Relaxed structures from a DFT study of Cr on Ga's site at the As core of the 90° Shockley partial in GaAs (F-43m)

They can include metastable forms and reference structures, such as a clean host or a free molecule. Learned potentials proposed many of the starting structures, and made any amorphous part.

The defect in the dipole's cell (As288CrGa287, net moment 3 μB), relaxed in r2SCAN:
576
Lattice="19.6274 -19.6999 0.0151 21.968 19.6999 -0.0305 0 0 16.0337" pbc="T T T"
Ga 22.723 -15.996 0.009
As 15.681 -13.529 0.009
As 22.625 -13.538 0.006
Ga 18.004 -12.708 0.01
As 10.981 -10.251 0.02
As 17.973 -10.247 0.006
Ga 20.294 -9.432 0.003
As 20.333 -6.974 0
As 27.207 -6.988 0.003
Ga 8.595 -6.114 0.016
As 36.226 -3.795 -0.01
As 8.503 -3.658 0.016
As 22.767 -3.692 -0.004
As 29.562 -3.749 0.023
Ga 3.809 -2.864 0.014
Ga 18.192 -2.867 -0.003
As 18.535 -0.423 -0.001
Ga 1.104 0.417 0.021
As 35.445 2.827 0.003
As 21.142 2.872 -0.005
Ga 23.472 3.709 -0.008
Ga 37.757 3.713 -0.013
Ga 16.641 3.751 -0.001
As 30.602 6.103 0.029
As 16.71 6.186 0.005
As 23.582 6.163 -0.003
Ga 19.003 6.991 -0.002
Ga 25.911 6.976 0
Ga 32.939 6.96 -0.001
As 12.138 9.405 -0.004
As 19.022 9.438 0.003
As 25.947 9.437 -0.002
Ga 14.432 10.2 0.034
Ga 21.318 10.265 -0.006
Ga 28.273 10.262 0.01
As 21.278 12.72 -0.01
As 28.246 12.726 -0.006
Ga 16.699 13.464 0.001
Ga 23.581 13.544 -0.013
As 23.471 16 -0.022
Ga 18.847 16.8 -0.02
Ga 29.509 -6.203 0.109
As 3.446 -0.414 0.076
Ga 7.908 0.399 0.056
Ga 30.586 3.616 0.081
As 14.422 12.638 0.093
Ga 31.87 -3.019 0.221
Ga 13.888 0.619 0.266
As 32.428 -0.629 0.726
Ga 11.644 0.608 1.3
As 34.722 -0.617 1.743
Ga 12.18 -6.047 1.942
As 12.242 -3.566 1.85
As 28.789 -0.47 1.946
Ga 24.326 0.427 1.929
As 10.97 2.93 1.893
Ga 8.704 7.008 1.944
As 16.982 -16.815 2.011
Ga 19.287 -15.984 2.015
As 19.171 -13.532 2.011
As 26.046 -13.507 1.987
Ga 14.473 -12.741 2.015
Ga 21.477 -12.714 2.008
As 14.468 -10.259 2.008
As 21.44 -10.26 2.005
As 28.306 -10.26 1.988
Ga 30.617 -9.518 2.01
Ga 9.818 -9.386 2.029
Ga 16.804 -9.431 2.012
Ga 23.741 -9.433 2.005
As 16.843 -6.963 2.015
As 23.765 -6.981 2.002
As 9.829 -6.895 2.015
Ga 19.181 -6.151 2.005
Ga 26.067 -6.175 1.996
As 5.023 -3.669 2.026
As 19.307 -3.69 2.013
As 26.164 -3.717 1.996
Ga 35.105 -3.036 2.01
Ga 21.644 -2.857 1.997
Ga 28.465 -2.925 2.014
Ga 14.685 -2.806 1.977
As 21.972 -0.409 1.981
Ga 17.501 0.412 2.03
Ga 39.271 0.432 1.971
As 4.238 2.872 1.998
As 17.716 2.87 2.003
As 24.637 2.874 1.985
Ga 34.155 3.576 2.008
Ga 20.019 3.699 2.003
Ga 27.009 3.67 1.993
Ga 6.492 3.753 1.959
Ga 13.213 3.816 1.968
As 27.089 6.139 1.998
As 34.102 6.077 1.994
As 13.272 6.234 2.003
As 20.127 6.155 2.003
Ga 29.437 6.945 2.039
Ga 15.576 6.98 2.013
Ga 22.434 6.988 2.002
As 15.585 9.415 2.032
As 22.471 9.446 2.002
As 29.464 9.432 2.013
Ga 17.872 10.238 2.012
Ga 24.786 10.272 2.001
As 17.84 12.686 2.015
As 24.759 12.733 1.996
Ga 20.121 13.524 2
Ga 27.078 13.57 2.001
As 20.004 15.977 1.984
Ga 22.283 16.817 1.981
As 21.956 19.274 1.984
As 30.618 -7.093 2.058
Ga 32.898 -6.304 2.132
Ga 7.345 -2.791 2.063
As 15.211 -0.396 2.058
Ga 4.647 0.423 2.064
As 31.708 2.773 2.136
As 32.855 -3.873 2.244
As 7.03 -0.338 2.201
Ga 31.034 0.399 2.453
As 11.756 -0.36 3.631
Ga 11.193 -2.749 3.912
As 38.074 -0.429 3.913
Ga 27.643 0.413 3.898
Ga 35.692 0.416 3.879
Ga 9.858 3.799 3.923
As 9.847 6.23 3.94
As 20.439 -16.823 4.017
Ga 22.732 -15.995 4.02
As 15.677 -13.541 4.014
As 22.619 -13.544 4.013
Ga 18 -12.717 4.013
Ga 24.91 -12.722 4.006
As 10.983 -10.259 4.026
As 17.971 -10.258 4.011
As 24.865 -10.276 4.005
Ga 27.16 -9.479 3.995
Ga 13.307 -9.384 4.004
Ga 20.29 -9.44 4.009
As 20.324 -6.983 4.006
As 27.152 -7.045 3.999
As 13.326 -6.896 3.981
Ga 29.458 -6.332 4.019
Ga 22.634 -6.152 4.001
Ga 15.683 -6.106 4.018
Ga 8.674 -5.999 4.027
As 29.456 -3.917 3.998
As 36.237 -3.769 4.034
As 22.758 -3.697 3.999
As 15.779 -3.64 4.028
As 8.699 -3.492 4.03
Ga 3.783 -2.877 4.019
Ga 25.071 -2.873 3.994
Ga 18.162 -2.847 4.015
As 3.442 -0.422 4.017
As 25.346 -0.419 3.97
Ga 1.125 0.422 3.994
Ga 14.054 0.396 4.047
Ga 20.873 0.421 4.02
As 28.149 2.834 4.022
As 14.285 2.87 3.958
As 21.155 2.873 4.002
As 35.415 2.859 3.995
As 7.574 2.997 3.988
Ga 16.581 3.682 4.003
Ga 23.486 3.704 3.994
Ga 37.754 3.701 3.978
As 16.682 6.137 4.015
As 23.596 6.166 4
Ga 32.942 6.948 4.008
Ga 12.139 7.009 4.005
Ga 18.98 6.96 4.008
Ga 25.926 6.987 4.001
As 12.133 9.433 4.014
As 19.011 9.413 4.011
As 25.97 9.458 4.001
Ga 14.44 10.189 4.043
Ga 21.308 10.25 4.008
Ga 28.301 10.302 4.01
As 21.272 12.706 4.006
As 28.306 12.786 3.999
Ga 16.694 13.48 4.025
Ga 23.573 13.532 3.999
As 23.454 15.986 3.988
Ga 18.851 16.819 3.981
As 18.524 -0.405 4.074
Ga 30.57 3.615 4.131
As 30.597 6.101 4.072
As 14.433 12.619 4.09
Ga 31.666 -3.045 4.244
Ga 8.069 0.607 4.288
As 31.152 -0.639 4.769
Ga 10.308 0.598 5.326
As 28.848 -0.615 5.756
As 34.775 -0.48 5.926
Ga 39.249 0.42 5.928
As 10.941 2.921 5.905
As 16.959 -16.824 6.016
Ga 19.272 -15.996 6.019
As 19.161 -13.541 6.021
As 26.044 -13.505 6.023
Ga 14.51 -12.699 6.018
Ga 21.469 -12.724 6.018
As 21.43 -10.268 6.016
As 28.307 -10.262 5.998
As 14.486 -10.232 6.005
Ga 30.609 -9.489 6.028
Ga 9.819 -9.39 6.03
Ga 16.818 -9.422 6.014
Ga 23.731 -9.444 6.006
As 30.611 -7.061 6.009
As 16.855 -6.962 6.008
As 23.745 -6.994 6.006
As 9.829 -6.899 6.028
Ga 19.188 -6.15 6.011
Ga 26.046 -6.203 5.998
Ga 12.177 -6.05 6.006
As 26.122 -3.756 6.004
As 4.998 -3.699 6.015
As 19.317 -3.695 6.007
As 12.229 -3.563 6.004
Ga 28.417 -3.017 5.976
Ga 21.651 -2.862 6.007
Ga 35.077 -2.945 6.018
Ga 7.306 -2.811 6.013
As 21.988 -0.416 6.016
Ga 24.306 0.441 5.995
As 4.233 2.877 6.012
As 17.696 2.865 6.013
As 24.62 2.885 6.007
Ga 13.231 3.711 5.973
Ga 20.013 3.687 6.005
Ga 26.976 3.699 6.002
Ga 34.235 3.693 6.037
Ga 6.498 3.755 6.017
As 20.123 6.146 6.011
As 13.256 6.162 5.996
As 27.078 6.16 6.014
As 34.155 6.155 6.011
Ga 8.709 6.999 5.961
Ga 15.554 6.956 6.021
Ga 22.434 6.976 6.005
Ga 29.421 6.974 6.049
As 15.574 9.399 6.045
As 22.469 9.434 6.009
As 29.458 9.451 6.023
Ga 17.867 10.219 6.016
Ga 24.784 10.256 6.006
As 17.837 12.666 6.02
As 24.751 12.716 6.002
Ga 20.114 13.529 6.008
Ga 27.067 13.547 5.998
As 20.004 15.987 5.991
Ga 22.286 16.826 5.991
As 21.973 19.286 5.965
Ga 32.901 -6.292 6.096
Ga 14.642 -2.779 6.056
As 6.749 -0.401 6.094
Ga 4.469 0.414 6.054
Ga 17.326 0.419 6.071
As 32.866 -3.858 6.172
As 14.932 -0.329 6.197
As 31.908 2.826 6.15
Ga 32.549 0.444 6.457
As 10.198 -0.387 7.636
Ga 10.815 -2.773 7.912
As 25.506 -0.42 7.936
Ga 27.899 0.413 7.897
Ga 35.928 0.391 7.882
Ga 9.873 3.77 7.924
As 20.431 -16.825 8.026
Ga 22.723 -15.996 8.026
As 15.681 -13.53 8.027
As 22.624 -13.539 8.022
Ga 18.004 -12.708 8.027
Ga 24.906 -12.678 8.014
As 10.982 -10.25 8.038
As 17.971 -10.248 8.024
As 24.878 -10.235 8.012
Ga 13.316 -9.413 8.014
Ga 20.292 -9.433 8.021
Ga 27.181 -9.434 7.999
As 20.325 -6.974 8.021
As 27.193 -6.987 7.994
As 13.356 -6.941 7.99
Ga 22.642 -6.15 8.015
Ga 29.492 -6.192 7.959
Ga 8.596 -6.114 8.034
Ga 15.705 -6.138 8.017
As 36.224 -3.795 8.007
As 8.503 -3.658 8.033
As 15.832 -3.682 8.011
As 22.764 -3.69 8.014
As 29.556 -3.738 8.012
Ga 3.809 -2.865 8.031
Ga 18.192 -2.867 8.016
Ga 25.082 -2.861 8.005
As 18.535 -0.423 8.017
As 38.224 -0.436 7.965
Ga 1.104 0.416 8.038
Ga 20.855 0.422 8
As 35.445 2.827 8.02
As 7.629 2.879 7.998
As 21.142 2.871 8.013
As 28.186 2.853 7.984
As 14.359 3.002 8.01
Ga 23.472 3.708 8.01
Ga 37.757 3.713 8.004
Ga 16.641 3.751 8.018
As 30.602 6.105 8.048
As 9.84 6.204 7.96
As 16.71 6.186 8.026
As 23.582 6.163 8.015
Ga 12.135 6.981 7.997
Ga 19.003 6.991 8.017
Ga 25.912 6.976 8.02
Ga 32.939 6.961 8.016
As 12.13 9.415 8.007
As 19.022 9.437 8.024
As 25.948 9.437 8.017
Ga 14.426 10.205 8.047
Ga 21.319 10.264 8.013
Ga 28.273 10.262 8.028
As 21.278 12.72 8.012
As 28.247 12.726 8.012
Ga 16.678 13.463 8.017
Ga 23.581 13.544 8.007
As 23.471 15.999 7.996
Ga 18.846 16.798 7.998
As 3.445 -0.414 8.094
Ga 7.908 0.398 8.074
Ga 30.586 3.618 8.102
As 14.391 12.643 8.097
Ga 31.866 -3.017 8.228
Ga 13.889 0.619 8.286
As 32.429 -0.628 8.736
Ga 11.644 0.609 9.319
As 34.72 -0.617 9.757
As 12.242 -3.566 9.868
Ga 24.327 0.426 9.948
As 10.969 2.932 9.911
As 16.982 -16.815 10.028
Ga 19.288 -15.983 10.032
As 19.173 -13.531 10.028
As 26.046 -13.504 10.002
Ga 14.473 -12.742 10.032
Ga 21.48 -12.713 10.025
As 14.468 -10.26 10.025
As 21.444 -10.258 10.023
As 28.303 -10.258 9.999
Ga 30.602 -9.481 10.011
Ga 9.818 -9.387 10.046
Ga 16.804 -9.431 10.03
Ga 23.746 -9.43 10.02
As 16.843 -6.963 10.035
As 23.774 -6.979 10.016
As 30.534 -7.04 9.953
As 9.83 -6.895 10.033
Ga 19.181 -6.151 10.028
Ga 26.082 -6.175 10.006
Ga 12.18 -6.048 9.959
As 5.024 -3.668 10.043
As 19.308 -3.691 10.032
As 26.165 -3.719 10.006
Ga 28.475 -2.954 10.029
Ga 35.1 -3.037 10.026
Ga 21.645 -2.858 10.017
Ga 14.685 -2.807 9.995
As 28.791 -0.49 9.963
As 21.973 -0.41 10
Ga 17.502 0.412 10.047
Ga 39.27 0.432 9.988
As 4.238 2.873 10.015
As 17.717 2.869 10.021
As 24.637 2.873 10.004
Ga 34.154 3.574 10.025
Ga 20.019 3.699 10.02
Ga 27.01 3.666 10.015
Ga 6.492 3.754 9.976
Ga 13.21 3.824 9.987
As 27.089 6.137 10.018
As 34.101 6.075 10.011
As 13.267 6.244 10.023
As 20.128 6.154 10.021
Ga 8.703 7.011 9.959
Ga 15.572 6.986 10.03
Ga 22.435 6.988 10.02
As 15.576 9.422 10.048
As 22.471 9.446 10.02
As 29.464 9.432 10.031
Ga 17.866 10.24 10.028
Ga 24.786 10.272 10.019
As 17.823 12.688 10.031
As 24.76 12.733 10.014
Ga 20.109 13.524 10.017
Ga 27.079 13.571 10.019
As 20.001 15.977 10.002
Ga 22.282 16.817 9.998
As 21.955 19.274 10.002
Ga 32.846 -6.305 10.135
Ga 7.345 -2.79 10.08
As 15.211 -0.398 10.076
Ga 4.647 0.424 10.081
Ga 29.436 6.945 10.058
As 7.03 -0.337 10.219
As 31.707 2.765 10.155
As 32.848 -3.874 10.253
Ga 31.033 0.387 10.468
As 11.755 -0.36 11.648
Ga 11.192 -2.748 11.929
As 38.072 -0.43 11.931
Ga 27.647 0.392 11.917
Ga 35.69 0.415 11.895
Ga 9.858 3.804 11.94
As 20.443 -16.819 12.034
Ga 22.737 -15.989 12.037
As 15.677 -13.541 12.031
As 22.627 -13.535 12.03
Ga 18.002 -12.716 12.03
Ga 24.921 -12.711 12.023
As 10.982 -10.261 12.043
As 17.974 -10.258 12.029
As 24.881 -10.258 12.022
Ga 27.181 -9.45 12.01
Ga 13.306 -9.385 12.021
Ga 20.294 -9.44 12.026
As 20.335 -6.982 12.025
As 27.229 -7.002 11.989
As 13.325 -6.897 11.999
Ga 22.65 -6.155 12.021
Ga 15.683 -6.107 12.036
Ga 8.674 -5.999 12.044
As 29.449 -4.002 12.001
As 36.23 -3.769 12.049
As 22.764 -3.699 12.017
As 15.779 -3.641 12.045
As 8.7 -3.492 12.047
Ga 3.783 -2.876 12.035
Ga 25.079 -2.88 12.011
Ga 18.162 -2.848 12.033
As 3.442 -0.421 12.034
As 25.347 -0.426 11.987
Ga 1.126 0.424 12.011
Ga 20.873 0.421 12.038
As 28.15 2.819 12.041
As 14.285 2.872 11.973
As 21.155 2.872 12.02
As 35.416 2.857 12.012
As 7.574 3 12.005
Ga 16.579 3.684 12.018
Ga 23.486 3.704 12.012
Ga 37.755 3.701 11.994
As 16.68 6.139 12.03
As 9.844 6.237 11.957
As 23.596 6.165 12.018
Ga 32.941 6.945 12.025
Ga 12.129 7.036 12.02
Ga 18.979 6.961 12.024
Ga 25.926 6.988 12.018
As 19.009 9.414 12.026
As 12.113 9.469 12.029
As 25.97 9.458 12.018
Ga 21.306 10.251 12.023
Ga 28.301 10.302 12.027
As 21.269 12.706 12.018
As 28.307 12.787 12.016
Ga 16.665 13.479 12.038
Ga 23.57 13.533 12.014
As 23.454 15.987 12.004
Ga 18.846 16.817 11.998
Cr 29.576 -6.404 12.067
As 18.525 -0.405 12.091
Ga 14.054 0.397 12.063
Ga 30.568 3.609 12.147
As 30.597 6.096 12.089
Ga 14.428 10.2 12.058
As 14.391 12.629 12.105
Ga 31.655 -3.076 12.262
Ga 8.07 0.61 12.304
As 31.15 -0.666 12.782
Ga 10.309 0.6 13.342
As 28.848 -0.654 13.771
As 34.777 -0.483 13.944
Ga 39.248 0.421 13.944
As 10.94 2.924 13.921
As 16.96 -16.823 14.032
Ga 19.274 -15.995 14.036
As 19.164 -13.539 14.037
As 26.047 -13.5 14.042
Ga 14.508 -12.702 14.035
Ga 21.473 -12.721 14.036
As 21.437 -10.265 14.032
As 28.312 -10.252 14.019
As 14.486 -10.234 14.022
Ga 9.818 -9.391 14.046
Ga 16.818 -9.422 14.03
Ga 23.74 -9.441 14.025
As 16.857 -6.963 14.025
As 23.778 -6.994 14.022
As 9.828 -6.9 14.045
Ga 19.192 -6.151 14.026
Ga 26.094 -6.21 14.008
Ga 12.176 -6.05 14.023
As 26.13 -3.764 14.024
As 4.999 -3.698 14.031
As 19.319 -3.696 14.023
As 12.229 -3.563 14.021
Ga 28.438 -3.067 13.994
Ga 21.654 -2.864 14.022
Ga 35.074 -2.947 14.036
Ga 7.306 -2.81 14.03
As 21.988 -0.417 14.032
Ga 24.306 0.437 14.011
As 4.235 2.879 14.029
As 17.695 2.865 14.028
As 24.62 2.882 14.024
Ga 13.23 3.718 13.984
Ga 20.012 3.688 14.02
Ga 26.976 3.695 14.016
Ga 6.5 3.758 14.034
As 20.122 6.147 14.026
As 13.253 6.169 14.004
As 27.078 6.157 14.029
As 34.153 6.15 14.027
Ga 8.71 7.008 13.979
Ga 15.552 6.96 14.035
Ga 22.433 6.977 14.021
As 22.468 9.435 14.024
As 29.457 9.45 14.039
Ga 17.864 10.221 14.03
Ga 24.783 10.258 14.022
As 17.831 12.667 14.026
As 24.75 12.716 14.016
Ga 20.11 13.529 14.018
Ga 27.066 13.548 14.014
As 20.002 15.987 14.006
Ga 22.285 16.827 14.006
As 21.973 19.287 13.98
Ga 30.61 -9.463 14.068
Ga 14.641 -2.779 14.071
As 6.749 -0.4 14.11
Ga 4.47 0.415 14.071
Ga 17.325 0.42 14.087
Ga 34.232 3.686 14.054
Ga 29.421 6.972 14.065
As 15.569 9.402 14.056
As 30.595 -7.026 14.167
Ga 32.899 -6.299 14.15
As 32.864 -3.864 14.198
As 14.932 -0.33 14.213
As 31.905 2.812 14.164
Ga 32.547 0.427 14.472
As 10.198 -0.386 15.652
Ga 10.815 -2.773 15.928
Ga 27.898 0.408 15.905
Ga 35.928 0.391 15.9
Ga 9.873 3.771 15.941
As 20.431 -16.824 16.043
Ga 24.907 -12.678 16.033
As 24.88 -10.235 16.033
Ga 13.315 -9.414 16.03
Ga 27.184 -9.435 16.024
As 13.356 -6.941 16.006
Ga 22.653 -6.151 16.027
Ga 15.705 -6.137 16.031
As 15.832 -3.682 16.027
Ga 25.087 -2.865 16.022
As 25.505 -0.423 15.952
As 38.224 -0.435 15.982
Ga 20.854 0.423 16.015
As 28.186 2.85 15.995
As 7.63 2.88 16.014
As 14.358 3.002 16.021
As 9.841 6.205 15.977
Ga 12.139 6.974 16.012
